Relaxed structures from a DFT study of an O vacancy holding one H in amorphous Sn-Zn oxide (Sn:Zn = 1:2)

They can include metastable forms and reference structures, such as a clean host or a free molecule. Learned potentials proposed many of the starting structures, and made any amorphous part.

A periodic cell (HO87Sn22Zn44, charge +1), relaxed in HSE06:
154
Lattice="12.3162 0 0 0 12.3162 0 0 0 12.3162" pbc="T T T"
Zn 0.281 2.897 0.042
O 4.698 7.737 0.128
O 1.827 1.517 0.346
O 10.738 2.344 0.417
O 4.843 0.947 0.514
Zn 3.732 2.661 0.511
Zn 1.146 7.426 0.545
O 0.228 4.709 0.601
Zn 6.706 1.713 0.742
O 2.629 6.118 0.844
O 2.094 9.068 0.82
O 4.91 10.316 0.824
Zn 10.776 0.424 0.943
O 5.592 3.47 0.889
Sn 11.006 6.062 0.888
O 9.467 7.443 1.03
O 8.145 3.073 1.423
Sn 9.306 9.395 1.531
Sn 1.059 10.659 1.514
O 7.33 9.502 1.773
Sn 4.27 6.762 1.883
O 9.399 11.541 1.889
O 2.684 11.629 2.009
Sn 4.744 11.889 2.028
O 0.099 0.165 2.093
O 2.46 3.141 2.089
Zn 9.971 3.081 2.059
Zn 1.404 4.912 2.148
O 0.008 7.103 2.117
O 6.052 6.012 2.35
O 6.696 0.413 2.396
Sn 2.006 1.191 2.414
Sn 6.749 4.147 2.378
O 10.284 4.981 2.398
O 3.98 1.123 3.125
O 4.482 8.319 3.162
O 10.309 9.042 3.215
O 0.971 9.641 3.198
O 3.35 5.665 3.325
Zn 3.651 3.728 3.455
Sn 6.334 9.197 3.52
Sn 8.337 12.145 3.495
O 11.01 2.675 3.583
O 5.511 3.397 3.805
O 5.202 10.851 3.793
Zn 11.701 0.936 3.914
O 7.93 4.597 3.929
Sn 12.06 8.113 3.9
O 0.695 4.72 4.013
Zn 2.822 9.04 3.972
Zn 5.749 1.479 4.051
O 7.507 7.744 4.065
Sn 11.048 4.614 4.229
O 1.42 0.993 4.327
H 12.153 11.374 4.331
Zn 6.775 6.064 4.44
O 7.826 10.427 4.427
O 10.017 0.155 4.571
Zn 9.345 7.767 4.598
O 10.887 6.588 4.653
O 7.621 1.287 4.816
Zn 2.095 5.809 4.791
O 1.581 7.719 4.797
Zn 1.311 11.368 5.165
Zn 2.997 1.516 5.402
Zn 8.099 3.311 5.362
O 3.07 3.467 5.374
O 2.951 10.381 5.433
Zn 10.991 10.815 5.488
O 4.737 0.667 5.72
O 11.478 8.96 5.693
O 9.962 3.984 5.818
Zn 4.807 4.108 5.865
O 5.866 9.158 5.899
Sn 4.801 10.965 5.901
O 5.84 5.821 6.092
Zn 9.089 0.708 6.224
O 6.468 3.236 6.549
O 8.89 8.181 6.52
Sn 7.847 9.883 6.472
Zn 1.497 3.709 6.631
Zn 1.534 7.742 6.735
O 9.427 11.107 6.723
O 1.836 5.714 6.753
O 0.177 11.461 6.832
O 6.65 11.536 6.803
Zn 6.185 1.344 6.854
Zn 5.327 7.507 6.896
O 12.145 2.765 7.118
O 2.285 1.079 7.165
O 8.703 2.117 7.467
Zn 10.855 8.343 7.516
O 3.487 7.617 7.595
Sn 0.4 0.928 7.745
Sn 10.126 3.615 7.806
O 8.503 4.989 7.864
O 4.534 4.417 7.985
Sn 6.521 4.743 7.98
Zn 8.411 6.937 7.981
O 4.422 10.834 8.045
O 0.455 8.351 8.182
Sn 3.006 5.693 8.427
Zn 3.224 12.313 8.441
O 10.948 0.841 8.534
O 2.199 3.716 8.501
O 7.562 9.634 8.518
Zn 0.361 10.278 8.477
O 6.472 6.782 8.559
Zn 9.95 11.528 8.556
O 6.008 0.95 8.783
O 11.303 4.792 8.892
Zn 3.57 9.101 8.855
Sn 6.47 11.253 8.927
O 9.857 7.509 9.115
O 1.234 11.927 9.213
O 10.863 10.042 9.325
O 8.314 12.217 9.31
Sn 7.781 1.895 9.411
Zn 3.692 2.926 9.413
Zn 0.607 3.989 9.513
O 6.617 3.537 9.605
O 9.527 2.9 9.814
O 1.568 5.805 9.907
O 3.435 1.116 10.027
O 4.149 6.245 10.034
Zn 0.806 7.622 10.021
Zn 8.966 8.958 10.1
Zn 10.62 6.066 10.181
O 4.974 9.134 10.244
O 2.282 8.849 10.294
Zn 10.894 1.555 10.362
O 0.476 2.123 10.478
Sn 5.771 7.278 10.527
Sn 1.713 0.358 11.025
O 6.47 11.336 10.969
Zn 4.779 0.059 11.145
Zn 11.133 10.626 11.141
O 3.792 3.733 11.204
O 7.428 8.274 11.186
Zn 5.737 4.124 11.321
O 3.158 11.296 11.329
O 10.32 0.063 11.409
O 7.785 1.641 11.444
Zn 2.906 5.476 11.373
Zn 8.425 11.997 11.358
O 6.648 5.77 11.496
O 11.921 7.17 11.58
Zn 9.165 3.309 11.811
O 9.718 5.267 11.768
Sn 3.556 9.39 11.796
O 9.418 9.943 11.906
O 0.454 11.204 12.008
Zn 8.192 6.623 12.178
Zn 6.544 9.701 12.238
